Relaxed point defects in SnGe5 (P-1)

Each is one defect in a periodic cell, named by the atoms that it adds and removes. Nearby atoms may have rearranged, and its site needn't be the most stable one. Unless it was free, the lattice is the bulk crystal's, which may come from another functional.

One Sn vacancy (Ge40Sn7, charge -2), loosely relaxed in r2SCAN+rVV10:
47
Lattice="-5.9162 6.1528 6.7034 -5.9202 -6.1572 6.7019 8.2928 -6.1526 6.7081" pbc="T T T"
Ge -0.074 0.157 1.307
Ge 2.26 -4.15 4.556
Ge -1.182 -1.954 4.555
Ge 1.172 -2.065 5.305
Sn -2.351 -4.176 5.401
Ge -2.356 0.048 5.408
Sn 4.729 -4.082 5.521
Ge -2.426 -0.078 7.929
Ge 1.21 -6.152 7.959
Sn 1.188 -2.064 7.954
Ge -2.443 -4.011 8.055
Ge 4.867 -4.069 8.184
Ge -6.025 1.89 8.151
Ge -6.868 -3.629 8.613
Ge -3.923 -2.02 8.567
Ge -6.821 -0.547 8.581
Ge -3.603 -6.054 8.79
Ge -0.086 -4.212 8.809
Ge -0.084 0.067 8.825
Ge -3.615 1.923 8.775
Ge -6.958 4.132 8.784
Ge 0.179 -8.186 8.918
Ge 3.548 -6.057 8.856
Ge 3.679 -2.012 8.856
Ge -7.215 -4.099 11.123
Ge -3.548 -1.958 11.119
Ge -7.027 -0.146 11.13
Ge 3.406 -10.196 11.339
Ge -3.51 -6.227 11.274
Ge -0.09 -4.16 11.284
Ge 3.606 -1.931 11.333
Ge 0.051 -0.069 11.304
Ge 0.163 -8.107 11.432
Ge 3.571 -6.313 11.351
Ge -1.215 -2.073 11.965
Sn -4.765 -4.072 12.134
Ge -8.237 -2.065 12.056
Ge -4.745 -0.045 12.128
Ge -1.189 -6.18 12.199
Sn 2.4 -4.107 12.21
Ge 2.447 -8.206 12.527
Sn -1.191 -2.066 14.635
Ge -1.019 -6.187 14.724
Sn -8.252 -2.064 14.711
Ge -4.719 -4.119 14.791
Ge -2.366 -4.244 15.55
Ge -3.532 -6.128 18.902

One Sn vacancy (Ge40Sn7, charge -4), loosely relaxed in r2SCAN+rVV10:
47
Lattice="-5.9162 6.1528 6.7034 -5.9202 -6.1572 6.7019 8.2928 -6.1526 6.7081" pbc="T T T"
Ge -0.073 0.17 1.293
Ge -1.136 -1.944 4.544
Ge 2.275 -4.166 4.552
Ge 1.191 -2.061 5.313
Sn -2.342 -4.155 5.405
Ge -2.355 0.031 5.429
Sn 4.732 -4.061 5.496
Ge -2.41 -0.093 7.943
Ge 1.224 -6.151 7.953
Ge -2.43 -3.998 8.05
Sn 1.165 -2.067 7.955
Ge 4.844 -4.056 8.14
Ge -6.024 1.873 8.134
Ge -3.951 -2.014 8.617
Ge -6.853 -0.56 8.605
Ge -6.936 -3.653 8.661
Ge -3.619 -6.039 8.787
Ge -0.108 -4.234 8.819
Ge 3.633 -2.011 8.847
Ge -0.087 0.09 8.828
Ge -3.639 1.9 8.788
Ge -6.952 4.132 8.784
Ge 3.55 -6.055 8.872
Ge -7.202 -4.103 11.148
Ge -3.495 -1.944 11.124
Ge -7.02 -0.15 11.14
Ge 3.435 -10.167 11.314
Ge 3.584 -6.344 11.34
Ge -3.499 -6.206 11.262
Ge -0.073 -4.16 11.281
Ge 3.605 -1.93 11.314
Ge 0.073 -0.061 11.297
Ge 0.193 -8.095 11.363
Ge -1.197 -2.065 12.005
Sn -4.758 -4.056 12.147
Ge -8.269 -2.065 12.065
Ge -1.19 -6.194 12.184
Sn 2.405 -4.125 12.203
Ge -4.746 -0.05 12.151
Ge 2.404 -8.211 12.582
Sn -1.165 -2.066 14.647
Ge -1.023 -6.21 14.695
Sn -8.287 -2.073 14.69
Ge -4.688 -4.115 14.775
Ge -2.354 -4.259 15.559
Ge -5.783 -2.033 15.592
Ge -3.521 -6.104 18.89

One Sn vacancy (Ge40Sn7, charge -3, atomic moments summing to 0.7 μB), loosely relaxed in r2SCAN+rVV10:
47
Lattice="-5.9162 6.1528 6.7034 -5.9202 -6.1572 6.7019 8.2928 -6.1526 6.7081" pbc="T T T"
Ge -0.073 0.163 1.301
Ge -1.16 -1.95 4.548
Ge 2.267 -4.158 4.554
Ge 1.18 -2.065 5.311
Sn -2.347 -4.167 5.404
Ge -2.355 0.041 5.417
Sn 4.729 -4.072 5.507
Ge -2.418 -0.084 7.936
Ge 1.217 -6.149 7.955
Sn 1.176 -2.066 7.956
Ge -2.437 -4.008 8.053
Ge -6.022 1.884 8.141
Ge 4.857 -4.061 8.157
Ge -6.9 -3.635 8.636
Ge -3.939 -2.019 8.585
Ge -6.841 -0.547 8.594
Ge -3.611 -6.05 8.79
Ge -0.099 -4.222 8.815
Ge -0.087 0.077 8.828
Ge -3.626 1.913 8.781
Ge -6.957 4.132 8.783
Ge 3.549 -6.055 8.861
Ge 3.656 -2.012 8.851
Ge -7.202 -4.1 11.137
Ge -3.525 -1.951 11.119
Ge -7.023 -0.148 11.135
Ge 3.42 -10.186 11.33
Ge 3.579 -6.327 11.344
Ge -3.504 -6.22 11.269
Ge -0.081 -4.16 11.283
Ge 3.608 -1.931 11.323
Ge 0.059 -0.066 11.301
Ge 0.179 -8.101 11.402
Ge -1.209 -2.071 11.981
Sn -4.758 -4.065 12.143
Ge -8.251 -2.065 12.063
Ge -4.747 -0.047 12.139
Ge -1.19 -6.186 12.193
Sn 2.403 -4.115 12.206
Ge 2.432 -8.209 12.552
Sn -1.18 -2.066 14.638
Ge -1.024 -6.197 14.711
Sn -8.265 -2.069 14.703
Ge -4.704 -4.118 14.784
Ge -2.362 -4.25 15.557
Ge -5.755 -2.032 15.609
Ge -3.529 -6.12 18.898

One Ge vacancy (Ge39Sn8, charge -2), loosely relaxed in r2SCAN+rVV10:
47
Lattice="-5.9162 6.1528 6.7034 -5.9202 -6.1572 6.7019 8.2928 -6.1526 6.7081" pbc="T T T"
Ge -0.983 -1.862 2.067
Ge -1.165 -1.916 4.542
Ge 2.308 -4.13 4.641
Ge 1.18 -2.041 5.317
Sn -2.383 -4.093 5.409
Ge -2.357 0.082 5.404
Sn 4.787 -4.103 5.659
Ge -2.38 -0.024 7.937
Ge 1.237 -6.158 7.96
Sn 1.24 -2.061 7.958
Ge -6.122 -5.674 8.098
Ge -2.38 -4.086 8.061
Sn -6.175 -2.604 8.129
Ge -5.938 2.082 8.141
Ge 5.192 -4.098 8.403
Ge -7.024 -0.061 8.734
Ge -3.681 -6.062 8.753
Ge 3.579 -5.992 8.849
Ge -0.027 -4.211 8.814
Ge 3.743 -2.082 8.839
Ge -3.575 -2.036 8.762
Ge -0.055 0.066 8.84
Ge -3.557 1.947 8.842
Ge -7.35 -4.139 10.797
Ge 3.395 -10.284 11.233
Ge -3.507 -6.215 11.234
Ge -3.516 -1.968 11.245
Ge -7.072 -0.093 11.229
Ge 0.063 -8.136 11.328
Ge 3.582 -6.277 11.326
Ge -0.073 -4.139 11.285
Ge 3.595 -1.878 11.308
Ge 0.059 -0.063 11.323
Sn -4.892 -4.102 12.012
Ge -8.253 -2.127 11.97
Ge -1.181 -2.069 12.039
Ge -4.749 -0.018 12.148
Ge 2.375 -8.243 12.162
Ge -1.189 -6.161 12.159
Sn 2.419 -4.079 12.199
Sn -8.283 -2.044 14.628
Ge -1.128 -6.168 14.675
Ge -4.784 -4.112 14.708
Sn -1.143 -2.03 14.684
Ge -2.418 -4.211 15.451
Ge -5.803 -2.031 15.542
Ge -3.554 -6.124 18.963

One Ge vacancy (Ge39Sn8, charge -4), loosely relaxed in r2SCAN+rVV10:
47
Lattice="-5.9162 6.1528 6.7034 -5.9202 -6.1572 6.7019 8.2928 -6.1526 6.7081" pbc="T T T"
Ge -1.012 -1.842 2.076
Ge -1.149 -1.888 4.546
Ge 2.307 -4.14 4.592
Ge 1.182 -2.043 5.313
Sn -2.342 -4.091 5.428
Ge -2.351 0.115 5.417
Sn 4.746 -4.09 5.638
Sn 1.22 -2.034 7.946
Ge -2.42 -0.031 7.921
Ge 1.218 -6.177 7.955
Ge -6.103 -5.674 8.075
Ge -2.357 -4.091 8.07
Sn -6.169 -2.619 8.12
Ge -5.98 2.082 8.13
Ge 5.181 -4.105 8.324
Ge -7.05 -0.081 8.742
Ge -3.683 -6.054 8.782
Ge 3.534 -5.974 8.832
Ge -0.033 -4.207 8.823
Ge -3.589 -2.053 8.787
Ge 3.698 -2.099 8.818
Ge -0.094 0.078 8.837
Ge -3.623 1.94 8.828
Ge -7.231 -4.159 10.763
Ge -7.067 -0.119 11.234
Ge 3.46 -10.284 11.257
Ge 0.087 -8.134 11.308
Ge 3.595 -6.26 11.307
Ge -3.492 -6.199 11.257
Ge -0.082 -4.129 11.289
Ge -3.49 -1.976 11.258
Ge 3.619 -1.909 11.278
Ge 0.081 -0.034 11.298
Ge -8.246 -2.173 11.981
Ge -1.171 -2.029 12.046
Sn -4.872 -4.096 12.109
Ge -4.753 -0.023 12.146
Ge 2.388 -8.24 12.169
Ge -1.182 -6.177 12.167
Sn 2.391 -4.08 12.203
Sn -8.314 -2.049 14.617
Ge -1.138 -6.186 14.675
Sn -1.157 -2.011 14.685
Ge -4.739 -4.105 14.75
Ge -2.394 -4.214 15.507
Ge -5.844 -2.03 15.554
Ge -3.53 -6.136 18.951

One Ge vacancy (Ge39Sn8, charge -3, atomic moments summing to 0.7 μB), loosely relaxed in r2SCAN+rVV10:
47
Lattice="-5.9162 6.1528 6.7034 -5.9202 -6.1572 6.7019 8.2928 -6.1526 6.7081" pbc="T T T"
Ge -0.996 -1.855 2.071
Ge -1.158 -1.903 4.543
Ge 2.309 -4.132 4.617
Ge 1.179 -2.041 5.316
Sn -2.367 -4.092 5.416
Ge -2.356 0.096 5.414
Sn 4.767 -4.097 5.652
Ge -2.393 -0.029 7.932
Ge 1.231 -6.163 7.957
Sn 1.234 -2.05 7.953
Ge -6.114 -5.674 8.086
Ge -2.371 -4.088 8.064
Sn -6.171 -2.609 8.123
Ge -5.957 2.08 8.135
Ge 5.195 -4.101 8.369
Ge -7.038 -0.07 8.739
Ge -3.684 -6.058 8.767
Ge 3.56 -5.983 8.842
Ge -0.033 -4.208 8.818
Ge 3.725 -2.092 8.829
Ge -3.582 -2.043 8.775
Ge -0.069 0.07 8.841
Ge -3.589 1.942 8.835
Ge -7.302 -4.145 10.787
Ge 3.424 -10.287 11.238
Ge -3.501 -6.208 11.243
Ge -7.068 -0.105 11.233
Ge 0.075 -8.137 11.316
Ge 3.587 -6.271 11.318
Ge -0.078 -4.134 11.285
Ge -3.503 -1.97 11.25
Ge 3.607 -1.893 11.294
Ge 0.071 -0.049 11.313
Ge -8.252 -2.144 11.981
Ge -1.177 -2.051 12.044
Sn -4.884 -4.099 12.055
Ge -4.749 -0.018 12.147
Ge 2.38 -8.245 12.163
Ge -1.186 -6.169 12.161
Sn 2.404 -4.08 12.2
Sn -8.297 -2.045 14.626
Ge -1.133 -6.177 14.672
Ge -4.768 -4.107 14.724
Sn -1.148 -2.022 14.685
Ge -2.411 -4.213 15.471
Ge -5.821 -2.027 15.547
Ge -3.543 -6.13 18.959

One interstitial Sn atom (Ge40Sn9, charge +2), loosely relaxed in r2SCAN+rVV10:
49
Lattice="-5.9162 6.1528 6.7034 -5.9202 -6.1572 6.7019 8.2928 -6.1526 6.7081" pbc="T T T"
Ge -0.176 0.143 1.222
Ge -1.173 -1.987 2.166
Ge 2.283 -4.084 4.61
Ge -1.099 -1.878 4.587
Sn -2.332 -4.016 5.446
Ge 1.185 -2.038 5.385
Sn 4.755 -4.05 5.473
Ge -2.361 0.034 5.467
Ge -4.674 4.126 7.291
Ge -2.341 0.044 7.942
Ge 1.253 -6.059 7.964
Ge -2.244 -3.892 8.035
Sn -5.849 -2.034 7.979
Sn 1.185 -2.005 7.978
Ge 4.715 -4.042 8.079
Ge -5.992 1.981 8.12
Ge 3.658 -1.956 8.796
Ge -0.06 0.129 8.836
Sn -3.544 -5.96 8.883
Ge 3.533 -6.013 8.859
Ge 0.004 -4.156 8.876
Ge -7.225 -4.084 8.893
Ge -3.422 -1.937 8.888
Ge -7.176 0.012 8.934
Ge -3.584 1.949 8.873
Ge 0.376 -8.135 8.954
Ge 3.606 -1.908 11.238
Ge 3.495 -10.241 11.308
Ge 3.647 -6.221 11.294
Ge -7.168 -4.112 11.323
Ge -0.116 -4.096 11.3
Ge -3.467 -1.895 11.319
Ge 0.025 -0.038 11.266
Ge 0.106 -8.052 11.371
Ge -7.024 -0.038 11.375
Ge -3.475 -6.212 11.469
Ge 2.416 -8.178 12.092
Sn 2.345 -4.124 12.136
Ge -8.254 -2.042 12.065
Ge -1.163 -2.016 12.061
Ge -1.142 -6.114 12.22
Sn -4.709 -4.033 12.212
Ge -4.707 0.037 12.193
Ge -1.127 -6.107 14.683
Sn -7.957 -2.113 14.738
Sn -1.234 -2.039 14.663
Ge -4.665 -4.108 14.813
Ge -2.38 -4.22 15.58
Ge -3.6 -6.084 18.813

One interstitial Sn atom (Ge40Sn9, charge -2), loosely relaxed in r2SCAN+rVV10:
49
Lattice="-5.9162 6.1528 6.7034 -5.9202 -6.1572 6.7019 8.2928 -6.1526 6.7081" pbc="T T T"
Ge 0.099 -0.008 2.905
Ge 2.251 -4.117 4.505
Ge -1.11 -1.941 4.6
Sn 4.714 -4.16 5.323
Ge 1.263 -2.037 5.299
Ge -2.493 0.012 5.34
Sn -2.516 -4.054 5.417
Sn 7.209 -6.217 6.959
Ge -2.559 0.015 7.783
Ge 1.122 -6.126 7.898
Sn -5.965 -2.093 7.87
Sn 1.103 -1.993 7.899
Ge 4.575 -4.012 7.973
Ge -5.977 2.064 7.989
Ge -2.368 -4.073 8.053
Ge -0.296 0.103 8.677
Ge 3.41 -6.04 8.753
Ge -0.076 -4.163 8.818
Ge -7.337 -4.145 8.777
Ge -3.518 -2.024 8.779
Ge 3.565 -1.93 8.791
Ge -3.679 1.969 8.761
Ge -7.174 4.02 8.829
Ge -3.448 -6.075 8.941
Ge -7.118 0.064 8.852
Ge 0.215 -0.065 11.078
Ge 3.519 -6.198 11.188
Ge -3.554 -1.936 11.222
Ge 3.592 -1.85 11.226
Ge 0.037 -8.101 11.274
Ge -7.211 -4.107 11.256
Ge -0.137 -4.042 11.263
Ge -7.072 -0.037 11.295
Ge -3.282 -6.221 11.388
Ge -1.241 -1.924 11.911
Ge 2.361 -8.23 11.958
Ge -8.302 -2.07 12
Sn -4.716 -4.105 12.099
Sn 2.347 -4.005 12.081
Ge -4.775 0.023 12.116
Ge -1.037 -6.116 12.235
Ge -10.49 0.059 12.747
Sn -8.283 -2.062 14.625
Sn -1.331 -2.072 14.552
Ge -1.111 -6.125 14.68
Ge -4.849 -4.126 14.695
Ge -2.522 -4.25 15.443
Ge -5.834 -2.022 15.525
Ge -2.675 -4.235 17.87

One interstitial Sn atom (Ge40Sn9, charge -4), loosely relaxed in r2SCAN+rVV10:
49
Lattice="-5.9162 6.1528 6.7034 -5.9202 -6.1572 6.7019 8.2928 -6.1526 6.7081" pbc="T T T"
Ge 0.359 -0.156 1.802
Ge 2.328 -4.107 4.49
Ge -1.133 -1.899 4.56
Ge 1.256 -2.003 5.227
Ge -2.534 0.023 5.266
Sn -2.335 -4.084 5.404
Sn 4.808 -4.122 5.362
Ge -2.632 0.036 7.695
Sn 1.106 -1.873 7.835
Ge 1.271 -6.09 7.879
Ge -2.203 -4.007 8.02
Sn -5.888 -2.175 7.951
Ge 4.636 -3.72 8.113
Ge -5.976 2.141 8.057
Ge -0.355 0.356 8.284
Ge 3.596 -6.124 8.606
Ge -3.654 2.036 8.743
Ge -7.183 -4.322 8.795
Ge 0.084 -4.094 8.786
Ge -3.408 -2.015 8.776
Ge -7.04 0.028 8.792
Ge -7.274 4.089 8.842
Ge -3.243 -5.999 8.961
Ge -0.132 -0.166 10.673
Ge 3.511 -6.176 11.051
Ge 0.138 -8.119 11.191
Ge -7.213 -4.13 11.235
Ge -0.082 -4.074 11.25
Ge -3.441 -1.881 11.223
Ge -7.004 -0.078 11.232
Ge 3.455 -10.31 11.367
Ge -3.247 -6.215 11.384
Ge 3.575 -1.733 11.427
Ge 2.432 -8.175 12.026
Sn -4.67 -4.069 12.033
Ge -8.279 -2.046 11.988
Sn 2.392 -4.007 12.12
Ge -4.726 0.043 12.11
Ge -0.968 -6.18 12.243
Ge -1.29 -2.21 12.312
Sn -0.04 -0.315 13.744
Ge -4.492 -3.989 14.636
Sn -8.184 -2.054 14.607
Ge -1.012 -5.772 14.679
Sn -1.75 -3.097 14.992
Ge -5.718 -2.015 15.425
Ge -2.466 -7.552 15.661
Ge -3.794 -5.512 16.503
Ge -3.358 -6.039 19.483

One interstitial Sn atom (Ge40Sn9, charge -3, atomic moments summing to 0.5 μB), loosely relaxed in r2SCAN+rVV10:
49
Lattice="-5.9162 6.1528 6.7034 -5.9202 -6.1572 6.7019 8.2928 -6.1526 6.7081" pbc="T T T"
Ge 0.174 -0.015 2.816
Ge 2.234 -4.111 4.52
Ge -1.08 -1.892 4.592
Sn 4.695 -4.169 5.346
Ge 1.263 -2.021 5.319
Ge -2.504 0.017 5.342
Sn -2.431 -4.012 5.416
Sn 7.132 -6.236 6.948
Ge -2.583 0.012 7.779
Ge 1.121 -6.135 7.897
Sn -5.97 -2.121 7.88
Sn 1.112 -1.983 7.918
Ge -2.339 -4.051 8.047
Ge 4.563 -3.998 8.001
Ge -5.979 2.064 7.997
Ge -0.326 0.095 8.664
Ge 3.398 -6.038 8.751
Ge -7.322 -4.194 8.762
Ge -0.053 -4.159 8.817
Ge -3.532 -2.024 8.787
Ge 3.555 -1.923 8.825
Ge -7.116 0.053 8.842
Ge -3.691 1.97 8.773
Ge -7.156 4.038 8.828
Ge -3.422 -6.064 8.891
Ge 0.17 -0.081 11.066
Ge 3.506 -6.196 11.188
Ge -7.226 -4.118 11.238
Ge -3.573 -1.958 11.228
Ge 0.034 -8.119 11.272
Ge -0.131 -4.05 11.266
Ge 3.62 -1.822 11.259
Ge -7.079 -0.044 11.287
Ge -3.283 -6.225 11.361
Ge -1.263 -1.945 11.913
Ge 2.357 -8.232 11.965
Ge -8.284 -2.081 12.007
Sn -4.742 -4.134 12.093
Sn 2.354 -3.989 12.089
Ge -4.784 0.014 12.114
Ge -1.043 -6.126 12.238
Ge -10.556 0.107 12.763
Sn -8.268 -2.077 14.625
Sn -1.332 -2.076 14.564
Ge -1.118 -6.126 14.691
Ge -4.859 -4.144 14.7
Ge -2.542 -4.244 15.441
Ge -5.825 -2.036 15.518
Ge -2.552 -4.182 17.876

One interstitial Ge atom (Ge41Sn8, charge +2), relaxed in r2SCAN+rVV10:
49
Lattice="-5.9162 6.1528 6.7034 -5.9202 -6.1572 6.7019 8.2928 -6.1526 6.7081" pbc="T T T"
Ge 0.005 0.003 1.224
Ge -1.138 -1.933 4.506
Ge 2.276 -4.135 4.628
Sn -2.416 -4.158 5.409
Ge 1.203 -2.057 5.372
Ge -2.414 0.041 5.439
Sn 4.75 -4.087 5.465
Ge -1.195 -2.08 7.233
Ge 1.213 -6.171 7.95
Sn -5.97 -2.071 7.947
Ge -2.435 0.115 8.004
Ge -2.457 -4.206 8.126
Ge 4.784 -4.149 8.073
Sn 1.434 -2.064 8.058
Ge -5.935 2.051 8.055
Ge 3.501 -6.073 8.844
Ge -7.143 -4.254 8.843
Ge -7.142 0.099 8.844
Ge -7.022 4.133 8.764
Ge -3.665 -6.183 8.891
Ge -0.037 -4.246 8.858
Ge -3.54 -2.017 8.894
Ge 3.884 -2.025 8.92
Ge -0.012 0.102 8.866
Ge -3.668 2.033 8.899
Ge 3.416 -10.283 11.27
Ge 0.065 -8.091 11.305
Ge -3.495 -6.225 11.338
Ge 3.581 -6.237 11.284
Ge -7.177 -4.132 11.277
Ge -0.101 -4.128 11.298
Ge -3.493 -1.936 11.321
Ge 3.65 -1.938 11.344
Ge -7.023 -0.109 11.285
Ge 0.055 -0.089 11.312
Ge -1.183 -2.06 12.047
Ge 2.368 -8.211 12.052
Ge -8.257 -2.071 12.071
Ge -1.177 -6.158 12.17
Sn -4.733 -4.083 12.179
Sn 2.376 -4.09 12.156
Ge -4.738 -0.003 12.175
Ge -1.13 -6.113 14.649
Sn -1.211 -2.063 14.648
Sn -8.228 -2.073 14.668
Ge -4.715 -4.077 14.786
Ge -2.415 -4.224 15.544
Ge -5.799 -2.018 15.579
Ge -3.545 -6.158 18.861

One interstitial Ge atom (Ge41Sn8, charge -2), loosely relaxed in r2SCAN+rVV10:
49
Lattice="-5.9162 6.1528 6.7034 -5.9202 -6.1572 6.7019 8.2928 -6.1526 6.7081" pbc="T T T"
Ge 0.205 -0.086 1.516
Ge -1.271 -1.95 2.155
Ge 2.283 -4.092 4.49
Ge -1.122 -1.943 4.59
Sn 4.873 -4.274 5.047
Ge 1.207 -2.028 5.334
Ge -2.389 0.033 5.331
Sn -2.367 -4.103 5.433
Ge 4.912 -4.258 7.809
Ge -2.508 0.094 7.762
Ge 1.279 -5.998 7.924
Sn 1.363 -2.24 7.937
Sn -5.883 -2.037 7.953
Ge -2.395 -4.076 8.056
Ge -6.08 2.166 8.066
Ge 3.587 -6.129 8.704
Ge -7.071 -4.257 8.739
Ge -3.765 2.012 8.731
Ge 0.228 -7.975 8.806
Ge -0.104 -4.188 8.811
Ge 3.872 -2.297 8.782
Ge -3.402 -1.933 8.79
Ge -7.162 0.094 8.845
Ge -0.696 1.098 8.946
Ge -3.425 -6.114 8.957
Ge 1.114 -0.357 9.587
Ge 3.606 -6.194 11.157
Ge -7.129 -4.14 11.169
Ge -3.361 -1.812 11.232
Ge 0.176 -8.121 11.261
Ge -0.105 -4.179 11.263
Ge 3.711 -2.009 11.27
Ge -7.007 -0.088 11.288
Ge 3.422 -10.39 11.375
Ge -3.376 -6.222 11.388
Ge 0.329 -0.43 11.85
Ge 2.48 -8.196 12.036
Sn -4.638 -3.989 11.975
Ge -8.191 -2.104 12.032
Ge -1.083 -6.233 12.235
Sn 2.359 -4.099 12.15
Ge -4.708 0.067 12.151
Ge -1.207 -2.248 12.298
Ge -4.832 -3.851 14.523
Ge -1.163 -6.282 14.716
Sn -8.173 -2.093 14.663
Sn -1.439 -2.469 14.94
Ge -2.954 -4.882 15.755
Ge -3.285 -6.286 19.221

One interstitial Ge atom (Ge41Sn8, charge -4), loosely relaxed in r2SCAN+rVV10:
49
Lattice="-5.9162 6.1528 6.7034 -5.9202 -6.1572 6.7019 8.2928 -6.1526 6.7081" pbc="T T T"
Ge 0.041 -0.097 1.405
Ge -1.17 -1.987 4.393
Ge 2.267 -4.071 4.481
Sn 4.805 -4.176 5.264
Ge -2.456 -0.06 5.265
Sn -2.45 -4.095 5.422
Ge 1.07 -2.125 5.393
Ge -0.177 -1.821 7.485
Ge -2.313 -0.198 7.725
Ge 1.218 -5.921 7.876
Ge 4.824 -4.216 7.942
Sn -5.964 -2.048 7.925
Ge -5.953 2.193 8.005
Ge -2.551 -4.248 8.083
Ge 3.511 -6.163 8.667
Ge -0.186 -4.044 8.654
Ge -3.634 1.847 8.702
Ge -7.292 4.134 8.686
Ge 0.171 -7.939 8.809
Ge -7.136 -4.257 8.79
Ge -3.522 -2.069 8.795
Ge 3.98 -2.147 8.814
Ge -7.08 0.177 8.81
Ge -3.642 -6.223 8.981
Sn 1.597 -1.18 9.222
Ge -0.782 0.896 9.292
Ge 3.538 -6.222 11.118
Ge -0.133 -4.092 11.132
Ge 0.104 -8.061 11.249
Ge -7.155 -4.187 11.235
Ge -3.468 -1.904 11.246
Ge 3.84 -1.986 11.327
Ge -7.008 -0.04 11.261
Ge -3.484 -6.313 11.438
Ge 0.281 -0.321 11.413
Ge 2.403 -8.228 11.997
Sn 2.351 -4.07 12.07
Ge -8.102 -2.078 12.109
Ge -1.209 -2.123 12.148
Ge -4.715 0.067 12.11
Ge -1.127 -6.136 12.152
Sn -4.702 -4.093 12.166
Ge -1.043 -6.183 14.637
Sn -8.212 -2.119 14.727
Ge -4.98 -3.975 14.764
Sn -1.515 -2.468 14.759
Ge -2.952 -4.961 15.671
Ge -2.552 -4.272 18.004
Ge -3.386 -6.3 19.111

One interstitial Ge atom (Ge41Sn8, charge +1, atomic moments summing to 0.5 μB), loosely relaxed in r2SCAN+rVV10:
49
Lattice="-5.9162 6.1528 6.7034 -5.9202 -6.1572 6.7019 8.2928 -6.1526 6.7081" pbc="T T T"
Ge 0.012 -0.007 1.246
Ge -1.179 -1.92 4.45
Ge 2.26 -4.133 4.622
Sn -2.416 -4.152 5.414
Ge 1.179 -2.07 5.399
Ge -2.423 0.047 5.435
Sn 4.732 -4.076 5.471
Ge -1.044 -2.083 7.086
Ge 1.198 -6.158 7.948
Sn -5.933 -2.075 7.947
Ge -2.397 0.057 7.987
Ge -2.429 -4.207 8.108
Ge 4.784 -4.141 8.079
Sn 1.463 -2.07 8.12
Ge -5.91 2.068 8.067
Ge -7.058 4.129 8.725
Ge 3.48 -6.056 8.842
Ge -7.137 -4.245 8.841
Ge -7.114 0.096 8.831
Ge -3.662 -6.171 8.916
Ge -0.04 -4.231 8.856
Ge -3.494 -2.043 8.863
Ge -0.021 0.079 8.88
Ge -3.642 2 8.891
Ge 3.408 -10.284 11.278
Ge 0.056 -8.086 11.302
Ge 3.565 -6.218 11.279
Ge -7.191 -4.12 11.275
Ge -0.11 -4.135 11.302
Ge -3.501 -1.942 11.294
Ge -7.025 -0.097 11.273
Ge 0.055 -0.082 11.334
Ge -3.515 -6.24 11.358
Ge 3.654 -1.928 11.363
Ge 2.357 -8.203 12.046
Ge -8.251 -2.054 12.091
Ge -1.196 -2.061 12.054
Ge -1.196 -6.163 12.182
Sn -4.748 -4.081 12.184
Sn 2.363 -4.079 12.168
Ge -4.744 -0.012 12.172
Ge -1.114 -6.102 14.656
Sn -8.249 -2.071 14.694
Sn -1.257 -2.068 14.66
Ge -4.74 -4.096 14.793
Ge -2.004 -8.166 15.641
Ge -2.442 -4.24 15.55
Ge -5.805 -2.014 15.573
Ge -3.549 -6.153 18.886

One interstitial Ge atom (Ge41Sn8, charge -3, atomic moments summing to 0.5 μB), loosely relaxed in r2SCAN+rVV10:
49
Lattice="-5.9162 6.1528 6.7034 -5.9202 -6.1572 6.7019 8.2928 -6.1526 6.7081" pbc="T T T"
Ge 0.104 -0.058 1.299
Ge -1.205 -1.988 4.409
Ge -2.437 -0.075 5.335
Sn 4.723 -4.118 5.433
Ge 1.054 -2.166 5.356
Sn -2.401 -4.129 5.498
Ge -0.041 -2.08 7.523
Ge -2.016 -0.527 7.724
Ge 1.209 -6.023 7.908
Sn -5.967 -2.048 7.918
Ge 4.862 -4.139 8.074
Ge -5.988 2.139 8.054
Ge -2.529 -4.308 8.154
Ge -3.684 1.633 8.693
Ge -7.159 4.166 8.697
Ge 3.474 -6.052 8.785
Ge -7.067 -4.275 8.822
Ge -0.171 -4.177 8.758
Ge 3.62 -2.165 8.761
Ge -3.537 -2.126 8.809
Ge -7.145 0.122 8.832
Ge -3.619 -6.326 8.967
Sn 1.47 -0.632 9.002
Ge -0.963 1.123 9.226
Ge 0.069 -8.104 11.22
Ge 3.54 -6.227 11.233
Ge -0.109 -4.129 11.214
Ge 3.735 -1.974 11.242
Ge -3.675 2.027 11.169
Ge 3.456 -10.348 11.28
Ge -7.181 -4.196 11.27
Ge -3.55 -1.959 11.253
Ge 0.142 -0.158 11.337
Ge -7.03 -0.092 11.286
Ge -3.495 -6.356 11.433
Ge 2.363 -8.246 11.998
Ge -1.235 -2.08 11.998
Sn 2.358 -4.062 12.142
Ge -8.214 -2.102 12.078
Ge -4.729 0.03 12.14
Ge -1.141 -6.187 12.188
Sn -4.722 -4.157 12.188
Sn -1.306 -2.093 14.608
Ge -1.104 -6.281 14.681
Sn -8.297 -2.27 14.696
Ge -4.759 -4.084 14.808
Ge -2.412 -4.311 15.525
Ge -5.798 -1.914 15.457
Ge -3.458 -6.245 18.952
